Relaxed structures from a DFT study of Co(acac) adsorbed on Co(0001)

They can include metastable forms and reference structures, such as a clean host or a free molecule. Learned potentials proposed many of the starting structures, and made any amorphous part.

A slab (C5Co65H7O2, net moment 105.7 μB), relaxed in rev-vdW-DF2 with the first 32 atoms held:
79
Lattice="9.913 0 0 -4.9565 8.5849 0 0 0 25" pbc="T T F"
Co 0 1.431 6
Co 2.478 1.431 6
Co 4.957 1.431 6
Co 7.435 1.431 6
Co -1.239 3.577 6
Co 1.239 3.577 6
Co 3.717 3.577 6
Co 6.196 3.577 6
Co -2.478 5.723 6
Co 0 5.723 6
Co 2.478 5.723 6
Co 4.957 5.723 6
Co -3.717 7.87 6
Co -1.239 7.87 6
Co 1.239 7.87 6
Co 3.717 7.87 6
Co 1.239 0.715 8.001
Co 3.717 0.715 8.001
Co 6.196 0.715 8.001
Co 8.674 0.715 8.001
Co 0 2.862 8.001
Co 2.478 2.862 8.001
Co 4.957 2.862 8.001
Co 7.435 2.862 8.001
Co -1.239 5.008 8.001
Co 1.239 5.008 8.001
Co 3.717 5.008 8.001
Co 6.196 5.008 8.001
Co -2.478 7.154 8.001
Co 0 7.154 8.001
Co 2.478 7.154 8.001
Co 4.957 7.154 8.001
Co 0.004 1.433 10.029
Co 4.969 1.428 10.034
Co 7.449 1.442 9.999
Co 2.474 1.465 10.013
Co -1.23 3.591 10.032
Co -2.485 5.715 10.046
Co 2.496 5.714 10.04
Co 4.962 5.71 10.046
Co -1.227 7.85 10.016
Co -3.704 7.873 10.02
Co 1.237 7.858 10.033
Co 3.72 7.868 10.019
Co 1.259 3.579 10.051
Co 3.721 3.56 10.089
Co 6.199 3.571 10.06
Co 0.006 5.733 10.055
Co 3.638 0.684 11.92
Co 4.962 7.189 11.944
Co 1.223 0.714 11.957
Co 6.291 0.696 11.972
Co 8.69 0.709 11.964
Co 7.483 2.84 11.964
Co -0.012 2.864 11.961
Co -1.237 5.023 11.983
Co 1.214 5.032 11.972
Co 3.689 5.045 12.037
Co 6.217 5.015 12.036
Co -2.485 7.151 11.969
Co 2.479 7.161 11.961
Co 4.999 2.806 12.063
Co 2.424 2.87 12.106
Co -0.004 7.204 12.058
O 4.943 4.21 13.521
Co 4.879 0.922 13.694
C 3.768 4.67 14.021
C 2.66 3.713 14.166
H 1.707 4.202 14.407
H 4.624 6.554 14.632
C 2.782 2.416 14.754
H 1.531 0.678 14.921
O 3.918 1.841 15.004
H 0.625 2.223 14.979
C 3.865 5.832 14.97
H 2.899 6.349 15.058
C 1.554 1.72 15.277
H 4.154 5.457 15.97
H 1.619 1.69 16.378

A slab (C5Co65H7O2, net moment 105.9 μB), relaxed in rev-vdW-DF2 with the first 32 atoms held:
79
Lattice="9.913 0 0 -4.9565 8.5849 0 0 0 25" pbc="T T F"
Co 0 1.431 6
Co 2.478 1.431 6
Co 4.957 1.431 6
Co 7.435 1.431 6
Co -1.239 3.577 6
Co 1.239 3.577 6
Co 3.717 3.577 6
Co 6.196 3.577 6
Co -2.478 5.723 6
Co 0 5.723 6
Co 2.478 5.723 6
Co 4.957 5.723 6
Co -3.717 7.87 6
Co -1.239 7.87 6
Co 1.239 7.87 6
Co 3.717 7.87 6
Co 1.239 0.715 8.001
Co 3.717 0.715 8.001
Co 6.196 0.715 8.001
Co 8.674 0.715 8.001
Co 0 2.862 8.001
Co 2.478 2.862 8.001
Co 4.957 2.862 8.001
Co 7.435 2.862 8.001
Co -1.239 5.008 8.001
Co 1.239 5.008 8.001
Co 3.717 5.008 8.001
Co 6.196 5.008 8.001
Co -2.478 7.154 8.001
Co 0 7.154 8.001
Co 2.478 7.154 8.001
Co 4.957 7.154 8.001
Co 4.963 1.43 10.044
Co 7.434 1.428 10.018
Co -1.233 3.568 10.028
Co 1.248 3.575 10.032
Co 3.727 3.57 10.043
Co 6.202 3.572 10.038
Co -2.474 5.719 10.026
Co 0.01 5.72 10.033
Co 2.491 5.717 10.034
Co 4.959 5.711 10.018
Co -1.229 7.866 10.032
Co 1.247 7.872 10.034
Co 0.031 1.412 10.054
Co 2.472 1.417 10.07
Co -3.711 7.892 10.053
Co 3.718 7.862 10.056
Co 3.742 0.71 11.975
Co 6.211 0.703 12.001
Co 8.659 0.757 11.964
Co 0.006 2.879 11.954
Co 2.489 2.875 11.973
Co 4.965 2.861 11.983
Co 7.439 2.865 11.969
Co -1.234 5.005 11.969
Co 1.241 5.007 11.973
Co 3.718 5.017 11.999
Co 6.206 5.001 11.966
Co -2.455 7.141 11.953
Co 0.005 7.148 11.975
Co 2.439 7.125 12.03
Co 4.988 7.113 11.964
Co 1.263 0.722 12.183
Co 3.778 7.905 13.765
C 1.359 0.753 14.501
H 2.3 1.284 14.676
O 8.92 0.988 14.861
C 0.171 1.493 14.863
O 5.304 7.2 14.852
C -3.576 7.937 14.86
H 1.228 3.382 14.995
H -1.414 7.846 14.963
H -0.565 3.496 15.1
H -2.258 6.265 15.136
C 0.316 2.9 15.375
C -2.297 7.336 15.375
H 0.375 2.864 16.477
H -2.278 7.447 16.473

A slab (C5Co65H7O2, net moment 105.3 μB), relaxed in rev-vdW-DF2 with the first 32 atoms held:
79
Lattice="9.913 0 0 -4.9565 8.5849 0 0 0 25" pbc="T T F"
Co 0 1.431 6
Co 2.478 1.431 6
Co 4.957 1.431 6
Co 7.435 1.431 6
Co -1.239 3.577 6
Co 1.239 3.577 6
Co 3.717 3.577 6
Co 6.196 3.577 6
Co -2.478 5.723 6
Co 0 5.723 6
Co 2.478 5.723 6
Co 4.957 5.723 6
Co -3.717 7.87 6
Co -1.239 7.87 6
Co 1.239 7.87 6
Co 3.717 7.87 6
Co 1.239 0.715 8.001
Co 3.717 0.715 8.001
Co 6.196 0.715 8.001
Co 8.674 0.715 8.001
Co 0 2.862 8.001
Co 2.478 2.862 8.001
Co 4.957 2.862 8.001
Co 7.435 2.862 8.001
Co -1.239 5.008 8.001
Co 1.239 5.008 8.001
Co 3.717 5.008 8.001
Co 6.196 5.008 8.001
Co -2.478 7.154 8.001
Co 0 7.154 8.001
Co 2.478 7.154 8.001
Co 4.957 7.154 8.001
Co -0.009 1.443 10.004
Co 2.471 1.437 10.042
Co 7.437 1.434 10.027
Co 4.981 1.452 9.982
Co -1.236 3.596 10.046
Co 1.247 3.568 10.042
Co 3.715 3.566 10.046
Co 0.006 5.734 10.034
Co 2.489 5.72 10.029
Co -1.236 7.83 10.036
Co -3.713 7.861 10.026
Co 3.709 7.873 10.021
Co 6.199 3.595 10.053
Co -2.463 5.715 10.089
Co 4.968 5.716 10.051
Co 1.213 7.863 10.054
Co 3.806 0.693 11.873
Co 4.884 7.175 11.95
Co 1.163 0.709 11.976
Co 6.211 0.726 11.956
Co 8.66 0.724 11.964
Co 0.015 2.844 11.976
Co 4.96 2.866 11.979
Co 7.448 2.856 11.96
Co 1.266 4.987 11.959
Co 3.708 4.989 11.97
Co -2.548 7.218 12.042
Co 2.467 7.151 11.96
Co 2.488 2.839 12.081
Co -1.166 4.982 12.074
Co 6.166 5.026 12.071
Co 0 7.152 12.134
O -2.895 5.985 13.623
Co 2.615 0.977 13.679
C -1.758 5.331 13.98
C -0.503 6.086 14.007
H 0.348 5.494 14.369
C -0.377 7.504 14.351
H 7.147 3.536 14.627
O -1.417 8.259 14.631
H 6.086 0.417 14.736
H 1.775 7.333 14.704
C -1.941 4.191 14.949
H -1.024 3.592 15.04
C 0.917 7.954 14.996
H -2.196 4.603 15.943
H 0.79 7.901 16.093

A slab (C5Co65H7O2, net moment 106.1 μB), relaxed in rev-vdW-DF2 with the first 32 atoms held:
79
Lattice="9.913 0 0 -4.9565 8.5849 0 0 0 25" pbc="T T F"
Co 0 1.431 6
Co 2.478 1.431 6
Co 4.957 1.431 6
Co 7.435 1.431 6
Co -1.239 3.577 6
Co 1.239 3.577 6
Co 3.717 3.577 6
Co 6.196 3.577 6
Co -2.478 5.723 6
Co 0 5.723 6
Co 2.478 5.723 6
Co 4.957 5.723 6
Co -3.717 7.87 6
Co -1.239 7.87 6
Co 1.239 7.87 6
Co 3.717 7.87 6
Co 1.239 0.715 8.001
Co 3.717 0.715 8.001
Co 6.196 0.715 8.001
Co 8.674 0.715 8.001
Co 0 2.862 8.001
Co 2.478 2.862 8.001
Co 4.957 2.862 8.001
Co 7.435 2.862 8.001
Co -1.239 5.008 8.001
Co 1.239 5.008 8.001
Co 3.717 5.008 8.001
Co 6.196 5.008 8.001
Co -2.478 7.154 8.001
Co 0 7.154 8.001
Co 2.478 7.154 8.001
Co 4.957 7.154 8.001
Co 0.014 1.422 10.032
Co 2.482 1.423 10.034
Co 4.964 1.426 10.034
Co 7.445 1.427 10.039
Co -1.232 3.579 10.032
Co 3.727 3.578 10.03
Co 6.205 3.573 10.039
Co -2.468 5.721 10.049
Co 0.003 5.715 10.032
Co 2.493 5.717 10.029
Co 4.968 5.72 10.047
Co -3.706 7.865 10.048
Co -1.23 7.865 10.04
Co 1.248 7.863 10.035
Co 3.728 7.866 10.04
Co 1.245 3.571 10.063
Co 1.238 0.725 12.001
Co 3.728 0.712 11.974
Co 6.201 0.712 11.978
Co 8.674 0.708 11.982
Co -0.043 2.829 12.012
Co 2.517 2.843 11.999
Co 4.971 2.857 11.97
Co 7.434 2.856 11.982
Co -1.224 4.992 12.003
Co 1.25 5.043 11.994
Co 3.729 5.008 11.988
Co 6.207 5.003 11.987
Co -2.467 7.153 11.985
Co 0.007 7.154 11.975
Co 2.487 7.159 11.97
Co 4.964 7.156 11.987
Co 1.194 3.561 13.8
O 2.508 2.691 14.915
O 1.103 5.113 14.944
H 5.189 2.356 15.118
H 2.153 7.601 15.155
C 3.378 3.368 15.581
C 2.131 5.523 15.6
C 3.262 4.736 15.881
C 4.59 2.593 16.016
C 2.071 6.956 16.049
H 4.073 5.2 16.441
H 4.281 1.634 16.455
H 1.093 7.164 16.504
H 5.216 3.149 16.723
H 2.876 7.214 16.747

A slab (C5Co65H7O2, net moment 105.2 μB), relaxed in rev-vdW-DF2 with the first 32 atoms held:
79
Lattice="9.913 0 0 -4.9565 8.5849 0 0 0 25" pbc="T T F"
Co 0 1.431 6
Co 2.478 1.431 6
Co 4.957 1.431 6
Co 7.435 1.431 6
Co -1.239 3.577 6
Co 1.239 3.577 6
Co 3.717 3.577 6
Co 6.196 3.577 6
Co -2.478 5.723 6
Co 0 5.723 6
Co 2.478 5.723 6
Co 4.957 5.723 6
Co -3.717 7.87 6
Co -1.239 7.87 6
Co 1.239 7.87 6
Co 3.717 7.87 6
Co 1.239 0.715 8.001
Co 3.717 0.715 8.001
Co 6.196 0.715 8.001
Co 8.674 0.715 8.001
Co 0 2.862 8.001
Co 2.478 2.862 8.001
Co 4.957 2.862 8.001
Co 7.435 2.862 8.001
Co -1.239 5.008 8.001
Co 1.239 5.008 8.001
Co 3.717 5.008 8.001
Co 6.196 5.008 8.001
Co -2.478 7.154 8.001
Co 0 7.154 8.001
Co 2.478 7.154 8.001
Co 4.957 7.154 8.001
Co 2.485 1.424 10.038
Co 7.439 1.396 9.99
Co -1.188 3.601 10.025
Co 6.15 3.615 9.998
Co -2.473 5.708 10.028
Co 2.478 5.709 10.036
Co 4.967 5.715 10.05
Co 3.72 7.845 10.002
Co -3.717 7.87 10.026
Co -1.227 7.873 10.026
Co 1.247 7.864 10.032
Co 0.003 1.449 10.061
Co 4.969 1.45 10.066
Co 1.235 3.556 10.073
Co 3.723 3.563 10.063
Co -0.006 5.716 10.05
Co 7.412 2.889 11.755
Co -2.474 7.176 11.947
Co 8.699 0.627 11.966
Co 1.248 0.717 11.98
Co 3.729 0.717 11.975
Co 6.219 0.669 12.01
Co 2.487 2.846 11.99
Co 1.244 4.999 11.966
Co 3.716 5.004 11.967
Co 2.487 7.139 11.982
Co 0.012 7.171 11.961
Co 4.964 7.157 11.96
Co 4.99 2.83 12.134
Co -1.237 5.04 12.092
Co 6.199 5.047 12.09
Co -0.036 2.833 12.198
Co 7.822 1.854 13.682
O 6.122 2.989 13.915
C 6.192 4.35 14.029
C -2.45 5.07 13.958
O -0.803 3.226 14.139
C -1.086 4.555 14.089
H -2.535 6.093 14.344
H 0.923 5.115 14.649
H 4.138 4.522 14.674
H -0.26 6.452 14.769
C 5.128 4.918 14.945
C -0.115 5.372 14.914
H 5.098 6.015 14.9
H 5.347 4.607 15.984
H -0.261 5.129 15.983

A slab (C5Co65H7O2, net moment 105.3 μB), relaxed in rev-vdW-DF2 with the first 32 atoms held:
79
Lattice="9.913 0 0 -4.9565 8.5849 0 0 0 25" pbc="T T F"
Co 0 1.431 6
Co 2.478 1.431 6
Co 4.957 1.431 6
Co 7.435 1.431 6
Co -1.239 3.577 6
Co 1.239 3.577 6
Co 3.717 3.577 6
Co 6.196 3.577 6
Co -2.478 5.723 6
Co 0 5.723 6
Co 2.478 5.723 6
Co 4.957 5.723 6
Co -3.717 7.87 6
Co -1.239 7.87 6
Co 1.239 7.87 6
Co 3.717 7.87 6
Co 1.239 0.715 8.001
Co 3.717 0.715 8.001
Co 6.196 0.715 8.001
Co 8.674 0.715 8.001
Co 0 2.862 8.001
Co 2.478 2.862 8.001
Co 4.957 2.862 8.001
Co 7.435 2.862 8.001
Co -1.239 5.008 8.001
Co 1.239 5.008 8.001
Co 3.717 5.008 8.001
Co 6.196 5.008 8.001
Co -2.478 7.154 8.001
Co 0 7.154 8.001
Co 2.478 7.154 8.001
Co 4.957 7.154 8.001
Co -0.022 1.42 10.035
Co 2.508 1.437 9.989
Co 4.975 1.418 10.048
Co -1.236 3.575 10.024
Co 1.244 3.585 10.039
Co 3.726 3.566 10.03
Co 6.204 3.566 10.04
Co -2.483 5.731 10.034
Co 4.966 5.697 9.984
Co -3.697 7.87 10.034
Co -1.238 7.869 10.045
Co 3.714 7.88 10.021
Co 7.456 1.406 10.076
Co 0 5.726 10.059
Co 2.477 5.721 10.052
Co 1.233 7.853 10.06
Co 1.282 0.824 11.918
Co -1.295 4.992 11.95
Co 3.738 4.978 11.948
Co 4.947 7.078 11.898
Co 3.706 0.727 11.978
Co 6.207 0.719 12.006
Co -0.014 2.881 11.959
Co 2.484 2.888 11.963
Co 4.961 2.853 11.975
Co 7.443 2.866 11.97
Co 6.191 5.002 11.98
Co 2.557 7.145 12.009
Co -0.075 7.154 12.039
Co 1.21 4.997 12.055
Co -2.494 7.164 12.054
Co 8.71 0.705 12.211
O 0.958 6.429 13.575
Co -4.106 8.132 13.653
C 2.314 8.4 13.841
H 6.287 0.365 13.904
C 2.155 6.949 13.972
C 8.384 0.593 14.398
H 7.228 2.441 14.538
H 2.799 5.035 14.676
O 9.468 0 14.883
H -0.943 2.6 14.93
C 8.091 1.944 15.007
C 2.878 6.093 14.971
H 3.929 6.373 15.075
H 2.389 6.211 15.955
H 7.871 1.797 16.081
